Relaxed structures from a DFT study of these cases:
- W on Al's site in CuAl (C2/m)
- W on Cu's site in CuAl (C2/m)

They can include metastable forms and reference structures, such as a clean host or a free molecule. Learned potentials proposed many of the starting structures, and made any amorphous part.

A periodic cell (Al119Cu120W), relaxed in r2SCAN:
240
Lattice="-8.0556 -12.1939 -5.623 -8.0556 12.1939 -5.623 15.8991 0 -5.6252" pbc="T T T"
Cu -2.397 0 -15.541
Al -0.15 0 -14.26
Al -2.182 -2.038 -14.037
Al -2.182 2.038 -14.037
Al 1.8 -2.033 -13.839
Al -4.201 0 -13.845
Al 1.8 2.033 -13.839
Cu 5.698 -8.125 -12.593
Cu -0.287 -6.101 -12.595
Cu 5.697 -4.06 -12.599
Cu -0.288 -2.037 -12.591
Cu -6.287 0 -12.593
Cu 5.701 0 -12.603
Cu -0.288 2.037 -12.591
Cu 5.697 4.06 -12.599
Cu -0.287 6.101 -12.595
Cu 5.698 8.125 -12.593
Cu 4.047 -6.084 -12.53
Cu -1.935 -4.07 -12.524
Cu -7.931 -2.034 -12.527
Cu 4.051 -2.03 -12.531
Cu -1.94 0 -12.533
Cu -7.931 2.034 -12.527
Cu 4.051 2.03 -12.531
Cu -1.935 4.07 -12.524
Cu 4.047 6.084 -12.53
Al 0.403 -8.132 -11.277
Al 6.386 -6.099 -11.277
Al 0.406 -4.066 -11.267
Al -5.587 -2.033 -11.278
Al 6.381 -2.035 -11.273
Al -11.569 0 -11.275
Al 0.404 0 -11.273
Al -5.587 2.033 -11.278
Al 6.381 2.035 -11.273
Al 0.406 4.066 -11.267
Al 6.386 6.099 -11.277
Al 0.403 8.132 -11.277
Al 6.418 -10.151 -11.225
Al 3.305 -8.12 -11.207
Al -2.681 -6.104 -11.225
Cu 1.854 -6.095 -11.246
Cu -4.134 -4.067 -11.247
Al 3.308 -4.061 -11.218
Cu 7.838 -4.073 -11.248
Cu -10.124 -2.033 -11.248
Al -2.681 -2.033 -11.217
Cu 1.856 -2.033 -11.246
Cu -16.096 0 -11.235
Al -8.672 0 -11.221
Cu -4.134 0 -11.247
Al 3.301 0 -11.219
Cu -10.124 2.033 -11.248
Al -2.681 2.033 -11.217
Cu 1.856 2.033 -11.246
Cu -4.134 4.067 -11.247
Al 3.308 4.061 -11.218
Cu 7.838 4.073 -11.248
Al -2.681 6.104 -11.225
Cu 1.854 6.095 -11.246
Al 3.305 8.12 -11.207
Al 6.418 10.151 -11.225
Cu 5.65 -8.124 -9.952
Cu -0.341 -6.095 -9.961
Cu -6.333 -4.07 -9.97
Cu 5.654 -4.064 -9.959
Cu -12.319 -2.03 -9.964
Cu -0.337 -2.034 -9.967
Cu -6.328 0 -9.961
Cu 5.629 0 -9.976
Cu -12.319 2.03 -9.964
Cu -0.337 2.034 -9.967
Cu -6.333 4.07 -9.97
Cu 5.654 4.064 -9.959
Cu -0.341 6.095 -9.961
Cu 5.65 8.124 -9.952
Cu 3.997 -10.172 -9.874
Cu -1.988 -8.13 -9.899
Cu 4.004 -6.096 -9.896
Cu -1.985 -4.071 -9.902
Cu -7.98 -2.037 -9.903
Cu 3.999 -2.034 -9.894
Cu -13.968 0 -9.891
Cu -1.981 0 -9.901
Cu -7.98 2.037 -9.903
Cu 3.999 2.034 -9.894
Cu -1.985 4.071 -9.902
Cu 4.004 6.096 -9.896
Cu -1.988 8.13 -9.899
Cu 3.997 10.172 -9.874
Al -4.081 -8.135 -8.654
Al 7.898 -8.133 -8.652
Al -4.077 -4.067 -8.656
Al -10.068 -2.033 -8.655
Al 1.912 -2.035 -8.651
Al 7.883 0 -8.664
Al -10.068 2.033 -8.655
Al 1.912 2.035 -8.651
Al -4.077 4.067 -8.656
Al -4.081 8.135 -8.654
Al 7.898 8.133 -8.652
Al 1.909 -10.166 -8.637
Al -10.064 -6.098 -8.644
Al 1.912 -6.09 -8.649
Al 7.922 -4.033 -8.647
Al -4.066 0 -8.649
Al 7.922 4.033 -8.647
Al -10.064 6.098 -8.644
Al 1.912 6.09 -8.649
Al 1.909 10.166 -8.637
Al -6.086 -2.038 -8.457
Al -6.086 2.038 -8.457
Al -0.097 -8.135 -8.446
Al -6.103 -6.103 -8.437
Al 5.891 -6.091 -8.435
Al -12.083 -4.065 -8.434
Al -0.115 -4.059 -8.426
Al 5.886 -2.028 -8.434
Al -12.083 0 -8.434
Al -0.101 0 -8.438
Al 5.886 2.028 -8.434
Al -12.083 4.065 -8.434
Al -0.115 4.059 -8.426
Al -6.103 6.103 -8.437
Al 5.891 6.091 -8.435
Al -0.097 8.135 -8.446
Al -2.124 -10.159 -8.22
Al -8.134 -8.161 -8.224
Al 3.865 -8.127 -8.215
Al -2.124 -6.104 -8.222
Al 9.852 -6.096 -8.228
Al -8.111 -4.061 -8.219
Al 3.869 -4.059 -8.217
Al -2.121 -2.028 -8.234
Al 9.94 -1.945 -8.193
Al -8.118 0 -8.235
Al 3.869 0 -8.216
Al 9.94 1.945 -8.193
Al -2.121 2.028 -8.234
Al -8.111 4.061 -8.219
Al 3.869 4.059 -8.217
Al -2.124 6.104 -8.222
Al 9.852 6.096 -8.228
Al 3.865 8.127 -8.215
Al -8.134 8.161 -8.224
Al -2.124 10.159 -8.22
Cu -4.212 -10.16 -6.978
Cu 1.773 -8.123 -6.969
Cu -4.216 -6.098 -6.976
Cu 1.776 -4.064 -6.973
Cu -4.209 -2.022 -6.997
Cu 7.79 -2.027 -6.993
Cu -5.871 0 -6.953
Cu 1.776 0 -6.972
Cu -4.209 2.022 -6.997
Cu 7.79 2.027 -6.993
Cu 1.776 4.064 -6.973
Cu -4.216 6.098 -6.976
Cu 1.773 8.123 -6.969
Cu -4.212 10.16 -6.978
Cu -5.866 -8.13 -6.913
Cu 0.129 -6.099 -6.91
Cu -5.862 -4.07 -6.919
Cu 6.126 -4.06 -6.914
Cu 0.133 -2.032 -6.908
Cu 6.121 0 -6.906
Cu 13.807 0 -6.907
Cu 0.133 2.032 -6.908
Cu -5.862 4.07 -6.919
Cu 6.126 4.06 -6.914
Cu 0.129 6.099 -6.91
Cu -5.866 8.13 -6.913
Cu 12.152 -2.091 -6.829
Cu 12.152 2.091 -6.829
Al -3.52 -8.133 -5.653
Al -3.518 -4.074 -5.664
Cu -2.068 -2.034 -5.651
Al 11.382 0 -5.717
Cu -2.068 2.034 -5.651
Al -3.518 4.074 -5.664
Al -3.52 8.133 -5.653
Al -6.593 -10.159 -5.598
Cu -8.051 -8.121 -5.623
Al -0.618 -8.128 -5.604
Al -6.598 -6.095 -5.595
Cu -2.066 -6.099 -5.625
Al 2.469 -6.09 -5.646
Al -0.615 -4.062 -5.595
Cu 3.922 -4.06 -5.624
Al -6.63 -2.043 -5.646
Al 2.465 -2.031 -5.643
Al 5.379 -2.031 -5.606
Cu 9.912 -2.034 -5.597
Cu -8.071 0 -5.634
Al -0.612 0 -5.608
Cu 3.922 0 -5.624
Al 8.456 0 -5.64
Al -6.63 2.043 -5.646
Al 2.465 2.031 -5.643
Al 5.379 2.031 -5.606
Cu 9.912 2.034 -5.597
Al -0.615 4.062 -5.595
Cu 3.922 4.06 -5.624
Al -6.598 6.095 -5.595
Cu -2.066 6.099 -5.625
Al 2.469 6.09 -5.646
Cu -8.051 8.121 -5.623
Al -0.618 8.128 -5.604
Al -6.593 10.159 -5.598
Al -3.538 0 -5.531
Cu -4.309 -2.091 -4.419
Cu -4.309 2.091 -4.419
Cu -5.909 -8.134 -4.272
Cu -4.26 -6.11 -4.341
Cu 0.075 -6.093 -4.277
Cu -5.91 -4.069 -4.278
Cu 1.718 -4.06 -4.334
Cu 0.053 -2.027 -4.255
Cu 7.71 -2.032 -4.34
Cu -5.963 0 -4.342
Cu 1.722 0 -4.342
Cu 6.068 0 -4.276
Cu 0.053 2.027 -4.255
Cu 7.71 2.032 -4.34
Cu -5.91 4.069 -4.278
Cu 1.718 4.06 -4.334
Cu -4.26 6.11 -4.341
Cu 0.075 6.093 -4.277
Cu -5.909 8.134 -4.272
Al -2.096 -1.945 -3.055
Al -2.096 1.945 -3.055
Al 3.975 0 -3.032
Al -4.028 -4.066 -2.811
Al 1.957 -2.028 -2.814
W -4.028 0 -2.811
Al 7.944 0 -2.81
Al 1.957 2.028 -2.814
Al -4.028 4.066 -2.811
Al -0.04 0 -2.584
Cu 2.215 0 -1.272

A periodic cell (Al119Cu120W), relaxed in r2SCAN:
240
Lattice="-8.0556 -12.1939 -5.623 -8.0556 12.1939 -5.623 15.8991 0 -5.6252" pbc="T T T"
Cu -2.398 -0.025 -15.616
Al -0.153 0.012 -14.275
Al 3.818 -4.065 -14.056
Al -2.142 -2.032 -14.105
Al 3.818 0 -14.056
Al -2.169 2.021 -14.07
Al 3.815 4.063 -14.056
Al 1.796 -2.032 -13.85
Al -4.182 -0.009 -13.859
Al 1.802 2.038 -13.841
Cu 5.695 -8.115 -12.592
Cu -0.291 -6.097 -12.601
Cu 5.7 -4.063 -12.6
Cu -0.295 -2.032 -12.602
Cu -6.277 0.004 -12.602
Cu 5.7 -0.001 -12.6
Cu -0.291 2.032 -12.601
Cu 5.695 4.051 -12.592
Cu -0.29 6.096 -12.6
Cu 4.044 6.108 -12.558
Cu 5.688 8.088 -12.585
Cu 4.049 -6.091 -12.524
Cu -1.935 -4.062 -12.537
Cu -7.921 -2.032 -12.535
Cu 4.046 -2.032 -12.529
Cu -1.935 -0.002 -12.537
Cu -7.923 2.035 -12.531
Cu 4.049 2.026 -12.524
Cu -1.94 4.057 -12.536
Al 6.436 10.162 -11.512
Al 6.391 -10.16 -11.28
Al 0.399 -8.127 -11.273
Al 6.391 -6.096 -11.266
Cu -4.13 -4.062 -11.265
Al 0.399 -4.066 -11.276
Al -5.581 -2.032 -11.282
Cu 1.853 -2.032 -11.254
Al 6.384 -2.032 -11.268
Al -11.58 0 -11.272
Cu -4.13 -0.003 -11.265
Al 0.399 0.001 -11.276
Al -5.582 2.031 -11.269
Al 6.391 2.031 -11.266
Al 0.399 4.062 -11.273
Cu 1.852 6.092 -11.252
Al 6.391 6.095 -11.28
Al 0.395 8.125 -11.274
Al 3.309 -8.133 -11.231
Cu 7.844 -8.131 -11.245
Al -2.681 -6.094 -11.228
Cu 1.852 -6.097 -11.24
Al 3.303 -4.064 -11.219
Cu 7.835 -4.067 -11.246
Cu -10.119 -2.032 -11.243
Al -2.675 -2.032 -11.241
Cu -16.097 0.01 -11.239
Al -8.673 0 -11.229
Al 3.303 0 -11.219
Cu 7.835 0.003 -11.246
Cu -10.125 2.028 -11.244
Al -2.681 2.029 -11.228
Cu 1.852 2.032 -11.24
Cu -4.133 4.061 -11.245
Al 3.309 4.069 -11.231
Cu 7.844 4.066 -11.245
Al -2.675 6.089 -11.221
Al 3.288 8.121 -11.219
Cu 5.644 -8.134 -9.964
Cu -0.342 -6.094 -9.962
Cu -6.334 -4.064 -9.978
Cu 5.639 -4.068 -9.964
Cu -12.319 -2.032 -9.962
Cu -0.331 -2.032 -9.964
Cu -6.334 0 -9.978
Cu 5.639 0.004 -9.964
Cu -12.316 2.031 -9.959
Cu -0.342 2.029 -9.962
Cu -6.332 4.062 -9.956
Cu 5.644 4.069 -9.964
Cu -0.339 6.09 -9.962
Cu 5.657 8.154 -9.993
Cu 4.001 -10.16 -9.902
Cu -1.987 -8.123 -9.894
Cu 3.992 -6.1 -9.891
Cu -1.988 -4.065 -9.901
Cu -7.978 -2.032 -9.902
Cu 4.001 -2.032 -9.894
Cu -13.957 0.003 -9.895
Cu -1.988 0.001 -9.901
Cu -7.974 2.026 -9.894
Cu 3.992 2.035 -9.891
Cu -1.987 4.058 -9.894
Cu 4.001 6.096 -9.902
Cu -1.975 8.126 -9.902
Cu 4 10.162 -9.895
Al 1.915 -10.167 -8.658
Al -4.081 -8.132 -8.653
Al 7.902 -8.124 -8.651
Al -4.082 -4.065 -8.663
Al 7.89 -4.065 -8.651
Al 1.915 -2.032 -8.657
Al -4.082 0 -8.663
Al 7.89 0.001 -8.651
Al -4.081 4.068 -8.653
Al 7.902 4.06 -8.651
Al 1.915 6.103 -8.658
Al 7.903 8.118 -8.652
Al 1.914 10.162 -8.652
Al -10.068 -6.103 -8.649
Al 1.903 -6.097 -8.637
Al -10.066 -2.032 -8.648
Al -10.068 2.038 -8.649
Al 1.903 2.033 -8.637
Al -10.058 6.091 -8.65
Al -4.059 8.108 -8.648
Al -0.105 -12.191 -8.434
Al -0.105 -8.123 -8.433
Al -6.092 -6.09 -8.43
Al 5.88 -6.1 -8.435
Al -0.121 -4.066 -8.421
Al -6.098 -2.032 -8.447
Al 5.884 -2.032 -8.435
Al -0.121 0.001 -8.421
Al -6.092 2.026 -8.43
Al 5.88 2.035 -8.435
Al -0.105 4.059 -8.433
Al 11.871 4.066 -8.433
Al -6.12 6.105 -8.419
Al 5.886 6.108 -8.448
Al -0.105 8.126 -8.434
Al -2.134 -2.032 -8.263
Al -2.119 -10.155 -8.217
Al -8.114 -8.123 -8.215
Al 3.864 -8.133 -8.217
Al -2.129 -6.1 -8.22
Al 9.86 -6.07 -8.22
Al -8.107 -4.063 -8.217
Al 3.86 -4.064 -8.215
Al 9.859 -2.032 -8.21
Al -8.107 -0.002 -8.217
Al 3.86 0 -8.215
Al -2.129 2.036 -8.22
Al 9.86 2.005 -8.22
Al -8.114 4.059 -8.215
Al 3.864 4.068 -8.217
Al -2.119 6.09 -8.217
Al 9.858 6.091 -8.218
Al 3.874 8.138 -8.236
Al -8.159 8.258 -8.248
Al -2.12 10.162 -8.223
Cu -4.218 -10.159 -6.974
Cu 1.774 -8.13 -6.967
Cu -4.213 -6.087 -6.963
Cu 1.766 -4.065 -6.955
Cu -4.216 -2.032 -7.011
Cu 7.756 -2.032 -6.973
Cu 1.766 0.001 -6.955
Cu 13.743 0.041 -6.962
Cu -4.213 2.022 -6.963
Cu 7.765 2.033 -6.977
Cu 1.774 4.065 -6.967
Cu -4.218 6.095 -6.974
Cu 1.779 8.126 -6.979
Cu -4.196 10.162 -6.967
Cu -5.861 -8.126 -6.908
Cu 0.121 -6.088 -6.888
Cu -5.848 -4.058 -6.889
Cu 6.111 -4.068 -6.908
Cu 0.141 -2.032 -6.944
Cu -5.848 -0.006 -6.889
Cu 6.111 0.004 -6.908
Cu 0.121 2.023 -6.888
Cu 12.1 2.021 -6.935
Cu -5.861 4.061 -6.908
Cu 6.115 4.073 -6.913
Cu 0.132 6.094 -6.908
Cu -5.871 8.135 -6.927
Cu 12.084 -2.032 -6.84
Cu -2.053 -2.032 -5.737
Al 2.495 -2.032 -5.657
Al 8.451 0.004 -5.651
Al -6.594 -10.159 -5.592
Al -3.524 -8.129 -5.642
Al -0.618 -8.135 -5.597
Al -6.607 -6.095 -5.591
Cu -2.069 -6.106 -5.624
Al 2.478 -6.103 -5.637
Al -3.49 -4.051 -5.616
Cu 3.934 -4.072 -5.626
Al -6.635 -2.032 -5.606
Al 5.378 -2.032 -5.598
Cu 9.9 -2.032 -5.621
Al -3.49 -0.013 -5.616
Cu 3.934 0.007 -5.626
Al 11.344 0.008 -5.596
Al -6.607 2.03 -5.591
Cu -2.069 2.041 -5.624
Al 2.478 2.038 -5.637
Al 5.381 2.04 -5.598
Cu 9.908 2.037 -5.629
Al -3.524 4.065 -5.642
Al -0.618 4.07 -5.597
Cu 3.923 4.068 -5.622
Al -6.594 6.094 -5.592
Cu -2.069 6.101 -5.621
Al 2.474 6.098 -5.646
Cu -8.041 8.119 -5.616
Al -3.524 8.129 -5.649
Al -0.617 8.129 -5.606
Al -6.592 10.162 -5.6
Al -0.639 -4.055 -5.526
Al -0.639 -0.01 -5.526
Cu -4.365 -2.032 -4.449
Cu 0.213 -2.032 -4.368
Cu -5.905 -8.122 -4.273
Cu -4.258 -6.088 -4.321
Cu 0.08 -6.101 -4.271
Cu -5.92 -4.074 -4.259
Cu 1.766 -4.09 -4.324
Cu 7.718 -2.032 -4.34
Cu -5.92 0.01 -4.259
Cu 1.766 0.025 -4.324
Cu 6.08 0.003 -4.279
Cu -4.258 2.023 -4.321
Cu 0.08 2.037 -4.271
Cu 7.716 2.04 -4.339
Cu -5.905 4.057 -4.273
Cu 1.724 4.067 -4.333
Cu -4.261 6.098 -4.336
Cu 0.082 6.103 -4.271
Cu -5.901 8.127 -4.272
W -2.021 -2.032 -3.146
Al 3.997 0.021 -3.025
Al -2.002 2.038 -3.027
Al -3.953 -3.963 -2.86
Al -3.953 -0.102 -2.86
Al 2.017 -2.032 -2.826
Al 1.936 2.025 -2.796
Al -0.103 -0.129 -2.625
Cu 2.184 -0.005 -1.304

A periodic cell (Al119Cu120W), relaxed in r2SCAN:
240
Lattice="-8.0556 -12.1939 -5.623 -8.0556 12.1939 -5.623 15.8991 0 -5.6252" pbc="T T T"
Cu -2.439 0.064 -15.605
Al -0.161 -0.032 -14.325
Al -2.083 -2.032 -14.214
Al -2.177 2.041 -14.063
Al 1.799 2.03 -13.855
Al 1.805 -2.032 -13.838
Al -4.187 -0.009 -13.839
Cu 5.697 -8.113 -12.599
Cu -0.293 -6.095 -12.604
Cu -1.933 -4.057 -12.567
Cu 5.705 -4.06 -12.599
Cu -0.302 -2.032 -12.602
Cu -6.279 0.001 -12.597
Cu -1.933 -0.008 -12.567
Cu 5.705 -0.005 -12.599
Cu -0.293 2.03 -12.604
Cu 5.697 4.049 -12.599
Cu -0.293 6.098 -12.599
Cu 5.673 8.07 -12.59
Cu 4.052 -6.091 -12.534
Cu -7.922 -2.032 -12.537
Cu 4.053 -2.032 -12.529
Cu -7.926 2.037 -12.53
Cu 4.052 2.026 -12.534
Cu -1.945 4.067 -12.537
Cu 4.038 6.079 -12.528
Al 6.386 -10.116 -11.267
Al 0.396 -8.125 -11.275
Cu 1.849 -6.089 -11.262
Al 6.391 -6.089 -11.269
Cu -4.13 -4.061 -11.251
Al 0.393 -4.06 -11.276
Al -5.582 -2.032 -11.279
Al -2.673 -2.032 -11.269
Al 6.392 -2.032 -11.266
Al -11.566 0.008 -11.271
Cu -4.13 -0.003 -11.251
Al 0.393 -0.005 -11.276
Al -5.582 2.032 -11.279
Cu 1.849 2.025 -11.262
Al 6.391 2.024 -11.269
Al 0.396 4.061 -11.275
Al 6.386 6.052 -11.267
Al 0.395 8.13 -11.269
W 6.471 10.162 -11.286
Al 3.299 -8.118 -11.223
Al -2.68 -6.092 -11.235
Al 3.303 -4.059 -11.226
Cu -10.123 -2.032 -11.244
Cu 1.852 -2.032 -11.247
Al -8.665 0 -11.226
Al 3.303 -0.005 -11.226
Cu -10.113 2.036 -11.247
Al -2.68 2.027 -11.235
Cu -4.136 4.07 -11.245
Al 3.299 4.054 -11.223
Al -2.683 6.099 -11.215
Cu 1.847 6.093 -11.247
Al 3.316 8.127 -11.226
Cu 5.642 -8.105 -9.955
Cu -0.341 -6.09 -9.965
Cu -6.323 -4.062 -9.963
Cu 5.643 -4.06 -9.964
Cu -12.34 -2.032 -9.978
Cu -0.346 -2.032 -9.974
Cu -6.324 -0.002 -9.963
Cu 5.643 -0.004 -9.964
Cu -12.296 2.045 -9.956
Cu -0.341 2.026 -9.965
Cu 5.642 4.04 -9.955
Cu -6.326 4.063 -9.959
Cu -0.34 6.094 -9.964
Cu 5.617 8.065 -9.982
Cu 3.988 -10.143 -9.896
Cu -1.984 -8.119 -9.905
Cu 3.99 -6.083 -9.894
Cu -1.985 -4.058 -9.917
Cu -7.974 -2.032 -9.9
Cu 3.993 -2.032 -9.888
Cu -13.938 0.012 -9.899
Cu -1.985 -0.006 -9.917
Cu -7.971 2.034 -9.9
Cu 3.99 2.019 -9.894
Cu -1.984 4.054 -9.905
Cu 3.988 6.079 -9.896
Cu -1.988 8.129 -9.893
Cu 4.012 10.162 -9.928
Al -4.072 -8.127 -8.654
Al 7.899 -8.128 -8.653
Al 1.904 -6.086 -8.652
Al -4.07 -4.061 -8.652
Al -10.065 -2.032 -8.654
Al -4.07 -0.003 -8.652
Al 1.904 2.021 -8.652
Al -4.072 4.063 -8.654
Al 7.899 4.064 -8.653
Al 7.894 8.161 -8.702
Al 1.924 10.162 -8.662
Al 1.909 -10.162 -8.647
Al -10.057 -6.09 -8.647
Al 7.897 -4.064 -8.649
Al 1.899 -2.032 -8.645
Al 7.897 -0.001 -8.649
Al -10.057 2.025 -8.647
Al -10.071 6.098 -8.648
Al 1.909 6.097 -8.647
Al -4.068 8.12 -8.644
Al -0.103 -8.128 -8.439
Al -6.09 -6.094 -8.44
Al 5.873 -6.086 -8.43
Al -12.071 -4.063 -8.435
Al -0.114 -4.057 -8.432
Al 11.859 -4.084 -8.438
Al -6.089 -2.032 -8.436
Al 5.877 -2.032 -8.432
Al -12.071 -0.001 -8.435
Al -0.114 -0.008 -8.432
Al 11.859 0.02 -8.438
Al -6.09 2.029 -8.44
Al 5.873 2.022 -8.43
Al -12.079 4.068 -8.437
Al -0.103 4.063 -8.439
Al -6.097 6.096 -8.422
Al 5.878 6.089 -8.44
Al -0.101 8.128 -8.439
Al -2.116 -10.156 -8.22
Al -8.113 -8.127 -8.22
Al 3.855 -8.128 -8.221
Al -2.121 -6.094 -8.222
Al 9.851 -6.103 -8.226
Al -8.106 -4.062 -8.223
Al 3.858 -4.057 -8.212
Al -2.121 -2.032 -8.216
Al 9.855 -2.032 -8.216
Al -8.106 -0.003 -8.223
Al 3.858 -0.008 -8.212
Al -2.121 2.03 -8.222
Al 9.851 2.038 -8.226
Al -8.113 4.062 -8.22
Al 3.855 4.063 -8.221
Al -2.116 6.091 -8.22
Al 9.854 6.099 -8.232
Al 3.868 8.138 -8.216
Al -8.114 8.16 -8.167
Al -2.124 10.162 -8.215
Cu -4.199 -10.147 -6.976
Cu 1.77 -8.118 -6.966
Cu -4.209 -6.093 -6.981
Cu 1.765 -4.059 -6.959
Cu -4.208 -2.032 -6.96
Cu 7.76 -2.032 -6.975
Cu 1.765 -0.005 -6.959
Cu 13.728 0.06 -6.967
Cu -4.209 2.028 -6.981
Cu 7.763 2.031 -6.976
Cu 1.77 4.053 -6.966
Cu -4.199 6.082 -6.976
Cu 1.776 8.128 -6.974
Cu -4.217 10.162 -6.959
Cu -5.859 -8.121 -6.912
Cu 0.126 -6.091 -6.906
Cu -5.858 -4.061 -6.914
Cu 6.112 -4.063 -6.904
Cu 0.117 -2.032 -6.89
Cu 12.085 -2.032 -6.91
Cu -5.858 -0.003 -6.914
Cu 6.112 -0.001 -6.904
Cu 0.126 2.026 -6.906
Cu 12.094 2.051 -6.905
Cu -5.859 4.056 -6.912
Cu 6.111 4.062 -6.914
Cu 0.13 6.092 -6.907
Cu -5.828 8.119 -6.902
Al -3.51 -8.125 -5.658
Al -3.51 4.061 -5.658
Al 2.473 6.097 -5.656
Cu -8.03 -12.111 -5.625
Al -6.576 -10.139 -5.594
Cu -8.053 -8.11 -5.623
Al -0.61 -8.124 -5.599
Al -6.602 -6.089 -5.604
Cu -2.068 -6.095 -5.62
Al 2.461 -6.089 -5.632
Cu -8.054 -4.058 -5.624
Al -3.523 -4.064 -5.641
Al -0.626 -4.064 -5.586
Cu 3.915 -4.062 -5.613
Al -6.588 -2.032 -5.592
Cu -2.071 -2.032 -5.583
Al 2.463 -2.032 -5.638
Al 5.37 -2.032 -5.592
Cu 9.9 -2.032 -5.625
Cu -8.054 -0.007 -5.624
Al -3.523 -0.001 -5.641
Al -0.626 -0.001 -5.586
Cu 3.915 -0.003 -5.613
Al 8.451 0 -5.646
Al 11.372 0.002 -5.603
Al -6.602 2.024 -5.604
Cu -2.068 2.031 -5.62
Al 2.461 2.024 -5.632
Al 5.373 2.03 -5.592
Cu 9.902 2.037 -5.624
Cu -8.053 4.045 -5.623
Al -0.61 4.059 -5.599
Cu 3.92 4.059 -5.622
Al -6.576 6.074 -5.594
Cu -2.058 6.093 -5.624
Cu -8.03 8.047 -5.625
Al -3.51 8.121 -5.648
Al -0.61 8.129 -5.603
Al -6.677 10.162 -5.594
Cu -4.274 -6.105 -4.356
Cu -4.274 2.04 -4.356
Cu -5.909 -8.126 -4.272
Cu 0.078 -6.094 -4.265
Cu -5.913 -4.065 -4.276
Cu 1.713 -4.059 -4.307
Cu -4.237 -2.032 -4.294
Cu 0.073 -2.032 -4.262
Cu 7.715 -2.032 -4.335
Cu -5.913 0 -4.276
Cu 1.713 -0.005 -4.307
Cu 6.068 0 -4.27
Cu 0.078 2.029 -4.265
Cu 7.716 2.035 -4.341
Cu -5.909 4.061 -4.272
Cu 1.729 4.066 -4.336
Cu -4.241 6.085 -4.333
Cu 0.084 6.095 -4.277
Cu -5.882 8.118 -4.276
Al 3.988 0.01 -3.021
Al -2.016 2.031 -3.025
Al -1.98 -2.032 -2.913
Al 1.974 -2.032 -2.804
Al 7.955 0.001 -2.816
Al 1.959 2.033 -2.799
Al -4.023 4.061 -2.814
Al -0.059 -0.03 -2.544
Cu 2.228 0.011 -1.279
